Relaxed structures from a DFT study of CoCp2 adsorbed on β-Si3N4(0001) with 6.0 F and 6.0 NH per nm²

They can include metastable forms and reference structures, such as a clean host or a free molecule. Learned potentials proposed many of the starting structures, and made any amorphous part.

A slab (C10CoF9H37N60Si45, net moment 1 μB), relaxed in r2SCAN+rVV10 with the first 60 atoms held:
162
Lattice="13.1581 0 0 -6.5791 11.3953 0 0 0 29" pbc="T T F"
H 10.907 0.976 5
H 6.859 1.361 5
H 1.971 1.461 5
H 4.328 4.775 5
H 0.28 5.159 5
H 8.55 5.26 5
H -2.251 8.573 5
H 6.859 8.957 5
H 1.971 9.058 5
H 4.546 1.866 5.36
H -0.657 2.727 5.36
H 9.268 3.005 5.359
H -2.033 5.664 5.36
H 5.922 6.525 5.36
H 2.689 6.803 5.359
H 4.546 9.463 5.36
H -0.657 10.323 5.36
H -3.89 10.602 5.359
N 8.772 0 6.197
Si 10.487 0.212 6.197
Si 7.731 1.379 6.197
Si 1.52 2.207 6.197
N -0.203 2.392 6.197
N 4.609 2.426 6.197
N 8.752 2.779 6.197
N 2.193 3.798 6.197
Si 3.908 4.011 6.197
Si 1.152 5.177 6.197
Si 8.099 6.006 6.197
N -1.97 6.225 6.197
N 6.376 6.191 6.197
N 2.173 6.577 6.197
N -4.386 7.597 6.197
Si -2.672 7.809 6.197
Si 7.731 8.975 6.197
Si 1.52 9.804 6.197
N -0.203 9.989 6.197
N 4.609 10.023 6.197
N -4.406 10.375 6.197
N 4.386 0 7.649
N 10.985 1.02 7.649
N 1.97 1.372 7.649
N 6.782 1.406 7.649
Si 5.059 1.591 7.649
Si -1.152 2.42 7.649
Si 9.251 3.586 7.649
N -2.193 3.799 7.649
N 4.406 4.818 7.649
N 0.203 5.205 7.649
N 8.549 5.171 7.649
Si -1.52 5.389 7.649
Si 5.427 6.218 7.649
Si 2.672 7.384 7.649
N 4.386 7.597 7.649
N -2.173 8.617 7.649
N 1.97 8.969 7.649
N 6.782 9.003 7.649
Si 5.059 9.188 7.649
Si -1.152 10.017 7.649
Si -3.908 11.183 7.649
N 8.771 0 9.104
Si 10.488 0.202 9.092
Si 7.738 1.385 9.093
Si 1.511 2.211 9.092
N -0.217 2.387 9.102
N 4.621 2.415 9.107
N 8.755 2.794 9.102
N 2.193 3.798 9.104
Si 3.91 4 9.093
Si 1.161 5.184 9.092
Si 8.088 6.01 9.092
N -1.956 6.216 9.103
N 6.36 6.185 9.104
N 2.176 6.593 9.104
N -4.385 7.598 9.103
Si -2.669 7.8 9.092
Si 7.739 8.982 9.091
Si 1.508 9.808 9.093
N -0.22 9.984 9.105
N 4.62 10.012 9.104
N -4.403 10.392 9.107
N 10.952 1.028 10.535
N 1.995 1.399 10.537
N 6.795 1.373 10.539
N 4.367 4.828 10.537
N 0.216 5.172 10.536
N 8.574 5.198 10.534
N -2.207 8.625 10.537
N 1.99 8.995 10.538
N 6.79 8.962 10.531
Si 5.078 1.59 10.576
Si -1.164 2.408 10.565
Si 9.248 3.605 10.565
Si -1.5 5.387 10.567
Si 5.415 6.204 10.571
Si 2.663 7.401 10.572
Si 5.075 9.185 10.569
Si -1.161 10.004 10.575
Si -3.917 11.198 10.577
N 4.385 0 10.679
N -2.191 3.801 10.662
N 4.384 7.597 10.674
N -0.145 2.363 11.939
N 8.702 2.747 11.939
N 6.437 6.147 11.945
N -1.969 6.293 11.941
N 2.107 6.544 11.947
N 4.615 10.097 11.944
Si 10.468 0.231 11.981
Si 7.738 1.359 11.98
Si 1.54 2.223 11.977
N 4.618 2.501 11.951
Si 3.888 4.026 11.983
Si 1.149 5.15 11.981
Si 8.124 6.013 11.98
Si -2.694 7.822 11.978
Si 7.722 8.941 11.975
Si 1.546 9.819 11.983
N -0.141 9.961 11.951
N -4.485 10.341 11.95
N 8.777 0.003 12.133
N 2.195 3.799 12.135
N 8.771 7.595 12.133
H 4.721 2.008 12.832
H -0.612 2.6 12.806
H 9.128 3.041 12.809
H -1.942 5.77 12.808
H 5.972 6.387 12.812
H 2.548 6.829 12.813
H 4.632 9.571 12.809
H -0.586 10.281 12.805
H -4.082 10.632 12.835
F 6.754 8.907 13.242
F 10.935 1.069 13.255
F 2.007 1.399 13.257
F 6.797 1.363 13.26
F 4.344 4.867 13.26
F 0.19 5.126 13.256
F 8.624 5.198 13.256
F -2.23 8.647 13.257
F 2.049 8.998 13.255
H -2.376 11.347 13.616
C 4.485 0.102 14.646
H -5.751 10.91 14.854
H 3.549 2.072 15.151
H -4.465 8.566 15.188
H -1.055 9.598 15.184
C 4.133 1.219 15.462
C -1.405 10.577 15.472
C -5.277 10.556 15.757
C -4.611 9.332 15.933
Co -3.27 10.927 16.289
C 4.732 1.046 16.753
C -1.235 11.178 16.769
C -5.174 11.293 16.991
H 1.004 0.886 17.162
C -4.083 9.312 17.272
H 4.645 1.728 17.584
H -0.748 10.713 17.613
H -3.501 8.511 17.701
C -4.513 10.485 17.949
H -4.28 10.758 18.965

A slab (C10CoF9H37N60Si45, net moment 1 μB), relaxed in r2SCAN+rVV10 with the first 60 atoms held:
162
Lattice="13.1581 0 0 -6.5791 11.3953 0 0 0 29" pbc="T T F"
H 10.907 0.976 5
H 6.859 1.361 5
H 1.971 1.461 5
H 4.328 4.775 5
H 0.28 5.159 5
H 8.55 5.26 5
H -2.251 8.573 5
H 6.859 8.957 5
H 1.971 9.058 5
H 4.546 1.866 5.36
H -0.657 2.727 5.36
H 9.268 3.005 5.359
H -2.033 5.664 5.36
H 5.922 6.525 5.36
H 2.689 6.803 5.359
H 4.546 9.463 5.36
H -0.657 10.323 5.36
H -3.89 10.602 5.359
N 8.772 0 6.197
Si 10.487 0.212 6.197
Si 7.731 1.379 6.197
Si 1.52 2.207 6.197
N -0.203 2.392 6.197
N 4.609 2.426 6.197
N 8.752 2.779 6.197
N 2.193 3.798 6.197
Si 3.908 4.011 6.197
Si 1.152 5.177 6.197
Si 8.099 6.006 6.197
N -1.97 6.225 6.197
N 6.376 6.191 6.197
N 2.173 6.577 6.197
N -4.386 7.597 6.197
Si -2.672 7.809 6.197
Si 7.731 8.975 6.197
Si 1.52 9.804 6.197
N -0.203 9.989 6.197
N 4.609 10.023 6.197
N -4.406 10.375 6.197
N 4.386 0 7.649
N 10.985 1.02 7.649
N 1.97 1.372 7.649
N 6.782 1.406 7.649
Si 5.059 1.591 7.649
Si -1.152 2.42 7.649
Si 9.251 3.586 7.649
N -2.193 3.799 7.649
N 4.406 4.818 7.649
N 0.203 5.205 7.649
N 8.549 5.171 7.649
Si -1.52 5.389 7.649
Si 5.427 6.218 7.649
Si 2.672 7.384 7.649
N 4.386 7.597 7.649
N -2.173 8.617 7.649
N 1.97 8.969 7.649
N 6.782 9.003 7.649
Si 5.059 9.188 7.649
Si -1.152 10.017 7.649
Si -3.908 11.183 7.649
N 8.772 0.001 9.104
Si 10.488 0.203 9.092
Si 7.738 1.386 9.093
Si 1.51 2.211 9.091
N -0.219 2.387 9.107
N 4.621 2.416 9.104
N 8.756 2.795 9.107
N 2.192 3.799 9.104
Si 3.909 4 9.092
Si 1.158 5.184 9.092
Si 8.089 6.009 9.093
N -1.957 6.213 9.105
N 6.361 6.185 9.103
N 2.174 6.593 9.103
N -4.386 7.597 9.104
Si -2.669 7.798 9.093
Si 7.739 8.982 9.092
Si 1.509 9.809 9.092
N -0.219 9.983 9.104
N 4.621 10.014 9.102
N -4.403 10.391 9.104
N 10.948 1.028 10.537
N 2.001 1.4 10.531
N 6.792 1.367 10.536
N 4.369 4.827 10.535
N 0.213 5.171 10.537
N 8.572 5.199 10.538
N -2.207 8.623 10.538
N 1.993 8.997 10.536
N 6.792 8.971 10.535
Si 5.077 1.588 10.571
Si -1.161 2.405 10.576
Si 9.242 3.603 10.576
Si -1.505 5.388 10.574
Si 5.413 6.206 10.566
Si 2.664 7.403 10.567
Si 5.076 9.184 10.566
Si -1.162 10.001 10.572
Si -3.913 11.198 10.569
N -2.193 3.798 10.679
N 4.384 7.598 10.663
N -2.193 11.394 10.674
N -0.135 2.342 11.949
N 4.614 2.501 11.945
N 6.43 6.161 11.94
N -1.976 6.295 11.95
N 2.113 6.544 11.942
N -0.142 9.948 11.947
N 4.606 10.089 11.94
N -4.473 10.344 11.945
Si 10.463 0.223 11.976
Si 7.726 1.354 11.983
Si 1.553 2.217 11.976
N 8.68 2.749 11.951
Si 3.888 4.029 11.98
Si 1.151 5.152 11.978
Si 8.115 6.022 11.98
Si -2.697 7.826 11.983
Si 7.724 8.95 11.981
Si 1.545 9.815 11.981
N 8.771 0.001 12.135
N 2.194 3.799 12.134
N 8.768 7.6 12.132
H 4.643 1.98 12.813
H -0.59 2.543 12.832
H 9.043 3.089 12.835
H -2.023 5.754 12.807
H 5.963 6.384 12.81
H 2.551 6.83 12.809
H 4.637 9.568 12.807
H -0.609 10.187 12.813
H -4.025 10.621 12.809
F 2.062 1.398 13.246
F 10.943 1.042 13.255
F 6.769 1.328 13.258
F 4.344 4.87 13.256
F 0.203 5.141 13.258
F 8.589 5.203 13.257
F -2.237 8.671 13.255
F 6.764 8.934 13.255
F 2.045 8.997 13.256
H -2.056 3.674 13.623
C 10.817 3.832 14.654
H -0.049 1.023 14.865
H 9.513 2.058 15.09
H 1.299 3.35 15.127
H -1.337 5.782 15.147
C 9.935 2.998 15.408
C -1.993 4.979 15.444
C 0.017 1.614 15.767
C 0.739 2.856 15.908
Co -1.291 3.16 16.267
C 9.87 3.546 16.706
C -2.542 4.779 16.722
C -0.575 1.304 17.006
H 11.953 0.456 17.22
C 0.589 3.306 17.234
H 9.341 3.123 17.547
H 0.982 4.22 17.649
H -2.413 5.423 17.578
C -0.295 2.393 17.891
H -0.644 2.479 18.91

A slab (C10CoF9H37N60Si45, net moment 1 μB), relaxed in r2SCAN+rVV10 with the first 60 atoms held:
162
Lattice="13.1581 0 0 -6.5791 11.3953 0 0 0 29" pbc="T T F"
H 10.907 0.976 5
H 6.859 1.361 5
H 1.971 1.461 5
H 4.328 4.775 5
H 0.28 5.159 5
H 8.55 5.26 5
H -2.251 8.573 5
H 6.859 8.957 5
H 1.971 9.058 5
H 4.546 1.866 5.36
H -0.657 2.727 5.36
H 9.268 3.005 5.359
H -2.033 5.664 5.36
H 5.922 6.525 5.36
H 2.689 6.803 5.359
H 4.546 9.463 5.36
H -0.657 10.323 5.36
H -3.89 10.602 5.359
N 8.772 0 6.197
Si 10.487 0.212 6.197
Si 7.731 1.379 6.197
Si 1.52 2.207 6.197
N -0.203 2.392 6.197
N 4.609 2.426 6.197
N 8.752 2.779 6.197
N 2.193 3.798 6.197
Si 3.908 4.011 6.197
Si 1.152 5.177 6.197
Si 8.099 6.006 6.197
N -1.97 6.225 6.197
N 6.376 6.191 6.197
N 2.173 6.577 6.197
N -4.386 7.597 6.197
Si -2.672 7.809 6.197
Si 7.731 8.975 6.197
Si 1.52 9.804 6.197
N -0.203 9.989 6.197
N 4.609 10.023 6.197
N -4.406 10.375 6.197
N 4.386 0 7.649
N 10.985 1.02 7.649
N 1.97 1.372 7.649
N 6.782 1.406 7.649
Si 5.059 1.591 7.649
Si -1.152 2.42 7.649
Si 9.251 3.586 7.649
N -2.193 3.799 7.649
N 4.406 4.818 7.649
N 0.203 5.205 7.649
N 8.549 5.171 7.649
Si -1.52 5.389 7.649
Si 5.427 6.218 7.649
Si 2.672 7.384 7.649
N 4.386 7.597 7.649
N -2.173 8.617 7.649
N 1.97 8.969 7.649
N 6.782 9.003 7.649
Si 5.059 9.188 7.649
Si -1.152 10.017 7.649
Si -3.908 11.183 7.649
N 8.773 0.001 9.104
Si 10.489 0.203 9.092
Si 7.739 1.385 9.091
Si 1.508 2.211 9.093
N -0.22 2.387 9.105
N 4.62 2.416 9.104
N 8.755 2.795 9.107
N 2.192 3.798 9.104
Si 3.909 4 9.092
Si 1.159 5.184 9.093
Si 8.09 6.01 9.092
N -1.958 6.213 9.107
N 6.362 6.185 9.102
N 2.176 6.592 9.103
N -4.386 7.597 9.103
Si -2.669 7.799 9.093
Si 7.739 8.982 9.092
Si 1.509 9.808 9.092
N -0.219 9.983 9.104
N 4.623 10.014 9.103
N -4.404 10.392 9.104
N 10.951 1.029 10.537
N 1.991 1.398 10.538
N 6.79 1.365 10.531
N 4.372 4.826 10.535
N 0.216 5.17 10.538
N 8.574 5.198 10.537
N -2.213 8.628 10.536
N 1.995 8.996 10.535
N 6.795 8.97 10.536
Si 5.075 1.588 10.569
Si -1.161 2.408 10.575
Si 9.242 3.602 10.576
Si -1.501 5.389 10.576
Si 5.415 6.206 10.566
Si 2.668 7.402 10.566
Si 5.079 9.185 10.567
Si -1.164 10.003 10.57
Si -3.916 11.199 10.572
N 4.384 0 10.674
N -2.194 3.798 10.679
N 4.388 7.599 10.664
N -0.14 2.362 11.95
N 4.616 2.501 11.945
N 8.674 2.744 11.949
N 6.434 6.16 11.94
N 2.12 6.545 11.94
N -0.142 9.947 11.945
N 4.611 10.092 11.942
N -4.472 10.342 11.947
Si 10.465 0.225 11.978
Si 7.722 1.345 11.975
Si 1.547 2.221 11.983
Si 3.889 4.029 11.981
Si 1.157 5.155 11.98
Si 8.12 6.021 11.976
N -1.96 6.302 11.951
Si -2.691 7.826 11.983
Si 7.728 8.948 11.981
Si 1.545 9.812 11.98
N 2.198 3.8 12.133
N -4.384 7.598 12.134
N 2.192 11.393 12.134
H 4.632 1.974 12.81
H -0.585 2.671 12.807
H 9.078 3.037 12.832
H -1.847 5.818 12.835
H 5.968 6.395 12.807
H 2.547 6.837 12.81
H 4.638 9.569 12.809
H -0.608 10.183 12.813
H -4.033 10.628 12.813
F 6.757 1.313 13.245
F 10.928 1.053 13.257
F 2.049 1.4 13.255
F 4.355 4.869 13.255
F 0.211 5.153 13.257
F 8.589 5.197 13.255
F -2.235 8.667 13.258
F 6.769 8.924 13.256
F 2.045 8.996 13.256
H 10.786 3.743 13.623
C -2.095 3.905 14.655
H 7.483 3.346 14.844
H 8.798 1.004 15.138
H -2.962 5.931 15.089
H -0.929 2.05 15.152
C -1.288 3.023 15.447
C -2.368 5.09 15.41
C 7.952 2.998 15.752
C 8.652 1.744 15.91
Co 9.942 3.345 16.264
C -1.188 3.596 16.727
C -1.867 4.868 16.708
C 7.974 3.676 16.985
C 9.108 1.661 17.239
H 7.561 4.652 17.187
H -1.965 5.537 17.549
H -0.703 3.157 17.585
H 9.693 0.862 17.667
C 8.764 2.892 17.883
H 9.008 3.157 18.901

A slab (C10CoF9H37N60Si45, net moment 1 μB), relaxed in r2SCAN+rVV10 with the first 60 atoms held:
162
Lattice="13.1581 0 0 -6.5791 11.3953 0 0 0 29" pbc="T T F"
H 10.907 0.976 5
H 6.859 1.361 5
H 1.971 1.461 5
H 4.328 4.775 5
H 0.28 5.159 5
H 8.55 5.26 5
H -2.251 8.573 5
H 6.859 8.957 5
H 1.971 9.058 5
H 4.546 1.866 5.36
H -0.657 2.727 5.36
H 9.268 3.005 5.359
H -2.033 5.664 5.36
H 5.922 6.525 5.36
H 2.689 6.803 5.359
H 4.546 9.463 5.36
H -0.657 10.323 5.36
H -3.89 10.602 5.359
N 8.772 0 6.197
Si 10.487 0.212 6.197
Si 7.731 1.379 6.197
Si 1.52 2.207 6.197
N -0.203 2.392 6.197
N 4.609 2.426 6.197
N 8.752 2.779 6.197
N 2.193 3.798 6.197
Si 3.908 4.011 6.197
Si 1.152 5.177 6.197
Si 8.099 6.006 6.197
N -1.97 6.225 6.197
N 6.376 6.191 6.197
N 2.173 6.577 6.197
N -4.386 7.597 6.197
Si -2.672 7.809 6.197
Si 7.731 8.975 6.197
Si 1.52 9.804 6.197
N -0.203 9.989 6.197
N 4.609 10.023 6.197
N -4.406 10.375 6.197
N 4.386 0 7.649
N 10.985 1.02 7.649
N 1.97 1.372 7.649
N 6.782 1.406 7.649
Si 5.059 1.591 7.649
Si -1.152 2.42 7.649
Si 9.251 3.586 7.649
N -2.193 3.799 7.649
N 4.406 4.818 7.649
N 0.203 5.205 7.649
N 8.549 5.171 7.649
Si -1.52 5.389 7.649
Si 5.427 6.218 7.649
Si 2.672 7.384 7.649
N 4.386 7.597 7.649
N -2.173 8.617 7.649
N 1.97 8.969 7.649
N 6.782 9.003 7.649
Si 5.059 9.188 7.649
Si -1.152 10.017 7.649
Si -3.908 11.183 7.649
N 8.773 0 9.104
Si 10.489 0.202 9.093
Si 7.74 1.385 9.092
Si 1.509 2.212 9.092
N -0.219 2.386 9.104
N 4.623 2.418 9.103
N 8.755 2.795 9.104
N 2.194 3.799 9.103
Si 3.91 4.001 9.092
Si 1.16 5.184 9.091
Si 8.087 6.009 9.093
N -1.959 6.214 9.104
N 6.359 6.185 9.105
N 2.177 6.593 9.107
N -4.387 7.597 9.104
Si -2.67 7.799 9.092
Si 7.738 8.982 9.093
Si 1.511 9.807 9.092
N -0.217 9.983 9.102
N 4.621 10.012 9.107
N -4.403 10.39 9.103
N 10.946 1.029 10.537
N 1.995 1.399 10.534
N 6.795 1.373 10.536
N 4.372 4.826 10.537
N 0.212 5.163 10.531
N 8.569 5.196 10.538
N -2.206 8.624 10.535
N 1.995 8.996 10.537
N 6.795 8.97 10.539
Si 5.079 1.588 10.567
Si -1.164 2.405 10.571
Si 9.242 3.603 10.572
Si -1.504 5.386 10.569
Si 5.418 6.206 10.575
Si 2.663 7.399 10.577
Si 5.078 9.186 10.576
Si -1.164 10.004 10.565
Si -3.91 11.201 10.565
N 4.388 0.002 10.662
N 10.964 3.798 10.674
N 4.385 7.596 10.678
N -0.142 2.349 11.945
N 4.61 2.494 11.941
N 8.687 2.745 11.947
N -1.964 6.298 11.944
N -0.145 9.959 11.94
N -4.455 10.344 11.939
Si 10.468 0.227 11.984
Si 7.728 1.351 11.981
Si 1.545 2.215 11.98
Si 3.886 4.022 11.978
Si 1.143 5.143 11.975
Si 8.125 6.021 11.983
N 6.439 6.163 11.95
N 2.094 6.542 11.95
Si -2.69 7.827 11.981
Si 7.738 8.955 11.98
Si 1.54 9.819 11.977
N 4.618 10.097 11.952
N 8.774 0 12.135
N 2.192 3.796 12.133
N -4.381 7.599 12.132
H 4.638 1.971 12.808
H -0.607 2.589 12.812
H 9.128 3.03 12.813
H -1.946 5.772 12.81
H 5.995 6.485 12.805
H 2.496 6.834 12.835
H 4.721 9.603 12.832
H -0.612 10.195 12.806
H -4.03 10.637 12.809
F 0.176 5.108 13.243
F 10.924 1.068 13.26
F 6.769 1.327 13.256
F 2.045 1.399 13.256
F 4.349 4.847 13.257
F 8.628 5.199 13.255
F -2.223 8.666 13.255
F 2.008 8.995 13.257
F 6.798 8.96 13.261
H 4.217 7.523 13.615
C 4.501 7.679 14.644
H 0.838 7.08 14.867
H 3.561 9.645 15.145
H 2.149 4.747 15.189
H 5.544 5.78 15.187
C 5.192 6.759 15.475
C 4.149 8.794 15.455
C 1.317 6.727 15.767
C 2 5.512 15.936
Co 3.332 7.104 16.292
C 5.377 7.367 16.766
C 4.745 8.62 16.75
C 1.433 7.464 16.997
H 1.031 8.451 17.172
C 2.525 5.484 17.279
H 5.87 6.908 17.609
H 4.656 9.303 17.58
H 3.11 4.682 17.703
C 2.098 6.653 17.955
H 2.334 6.927 18.971

A slab (C10CoF9H37N60Si45, net moment 1 μB), relaxed in r2SCAN+rVV10 with the first 60 atoms held:
162
Lattice="13.1581 0 0 -6.5791 11.3953 0 0 0 29" pbc="T T F"
H 10.907 0.976 5
H 6.859 1.361 5
H 1.971 1.461 5
H 4.328 4.775 5
H 0.28 5.159 5
H 8.55 5.26 5
H -2.251 8.573 5
H 6.859 8.957 5
H 1.971 9.058 5
H 4.546 1.866 5.36
H -0.657 2.727 5.36
H 9.268 3.005 5.359
H -2.033 5.664 5.36
H 5.922 6.525 5.36
H 2.689 6.803 5.359
H 4.546 9.463 5.36
H -0.657 10.323 5.36
H -3.89 10.602 5.359
N 8.772 0 6.197
Si 10.487 0.212 6.197
Si 7.731 1.379 6.197
Si 1.52 2.207 6.197
N -0.203 2.392 6.197
N 4.609 2.426 6.197
N 8.752 2.779 6.197
N 2.193 3.798 6.197
Si 3.908 4.011 6.197
Si 1.152 5.177 6.197
Si 8.099 6.006 6.197
N -1.97 6.225 6.197
N 6.376 6.191 6.197
N 2.173 6.577 6.197
N -4.386 7.597 6.197
Si -2.672 7.809 6.197
Si 7.731 8.975 6.197
Si 1.52 9.804 6.197
N -0.203 9.989 6.197
N 4.609 10.023 6.197
N -4.406 10.375 6.197
N 4.386 0 7.649
N 10.985 1.02 7.649
N 1.97 1.372 7.649
N 6.782 1.406 7.649
Si 5.059 1.591 7.649
Si -1.152 2.42 7.649
Si 9.251 3.586 7.649
N -2.193 3.799 7.649
N 4.406 4.818 7.649
N 0.203 5.205 7.649
N 8.549 5.171 7.649
Si -1.52 5.389 7.649
Si 5.427 6.218 7.649
Si 2.672 7.384 7.649
N 4.386 7.597 7.649
N -2.173 8.617 7.649
N 1.97 8.969 7.649
N 6.782 9.003 7.649
Si 5.059 9.188 7.649
Si -1.152 10.017 7.649
Si -3.908 11.183 7.649
N 8.772 0 9.104
Si 10.488 0.202 9.092
Si 7.738 1.385 9.093
Si 1.511 2.211 9.092
N -0.217 2.387 9.102
N 4.621 2.415 9.107
N 8.755 2.794 9.103
N 2.193 3.798 9.103
Si 3.91 4 9.093
Si 1.161 5.184 9.092
Si 8.089 6.01 9.092
N -1.956 6.216 9.103
N 6.36 6.185 9.104
N 2.176 6.593 9.104
N -4.385 7.597 9.104
Si -2.669 7.8 9.092
Si 7.739 8.982 9.091
Si 1.509 9.808 9.093
N -0.22 9.984 9.105
N 4.62 10.013 9.104
N -4.403 10.392 9.107
N 10.952 1.028 10.535
N 1.995 1.4 10.537
N 6.795 1.372 10.538
N 4.366 4.829 10.537
N 0.216 5.171 10.536
N 8.574 5.198 10.535
N -2.208 8.625 10.537
N 1.992 8.995 10.538
N 6.79 8.962 10.531
Si 5.078 1.59 10.576
Si -1.164 2.408 10.566
Si 9.247 3.604 10.566
Si -1.5 5.387 10.567
Si 5.415 6.205 10.571
Si 2.663 7.401 10.572
Si 5.075 9.185 10.569
Si -1.161 10.004 10.575
Si -3.916 11.199 10.576
N 4.385 0 10.679
N -2.192 3.8 10.664
N 4.384 7.597 10.674
N -0.145 2.362 11.94
N 8.699 2.746 11.94
N 6.437 6.148 11.945
N -1.969 6.294 11.942
N 2.107 6.544 11.947
N -0.14 9.959 11.95
N 4.616 10.097 11.945
N -4.485 10.342 11.949
Si 10.468 0.231 11.981
Si 7.737 1.356 11.98
Si 1.541 2.223 11.976
N 4.619 2.503 11.951
Si 3.889 4.027 11.983
Si 1.149 5.15 11.981
Si 8.124 6.014 11.98
Si -2.693 7.822 11.978
Si 7.722 8.942 11.976
Si 1.547 9.818 11.983
N 8.777 0.002 12.132
N 2.195 3.799 12.135
N 8.771 7.595 12.134
H 4.731 2.018 12.835
H -0.611 2.598 12.807
H 9.126 3.039 12.81
H -1.941 5.771 12.809
H 5.971 6.384 12.813
H 2.547 6.829 12.813
H 4.633 9.571 12.81
H -0.585 10.267 12.807
H -4.085 10.638 12.833
F 6.758 8.912 13.246
F 10.934 1.07 13.255
F 2.01 1.398 13.255
F 6.791 1.355 13.257
F 4.345 4.868 13.259
F 0.19 5.126 13.256
F 8.625 5.198 13.256
F -2.23 8.649 13.257
F 2.049 8.997 13.254
H -2.369 11.325 13.623
C 4.49 0.1 14.653
H -5.68 10.959 14.869
H 3.622 2.125 15.079
H -4.363 8.614 15.132
H -0.92 9.642 15.157
C 4.218 1.286 15.402
C -1.28 10.616 15.449
C -5.204 10.602 15.77
C -4.502 9.348 15.912
Co -3.205 10.939 16.268
C 4.721 1.07 16.701
C -1.174 11.197 16.724
C -5.164 11.271 17.007
H 1.007 0.852 17.221
C -4.037 9.249 17.238
H 4.623 1.743 17.539
H -0.686 10.763 17.583
H -3.452 8.445 17.654
C -4.37 10.476 17.893
H -4.116 10.734 18.911
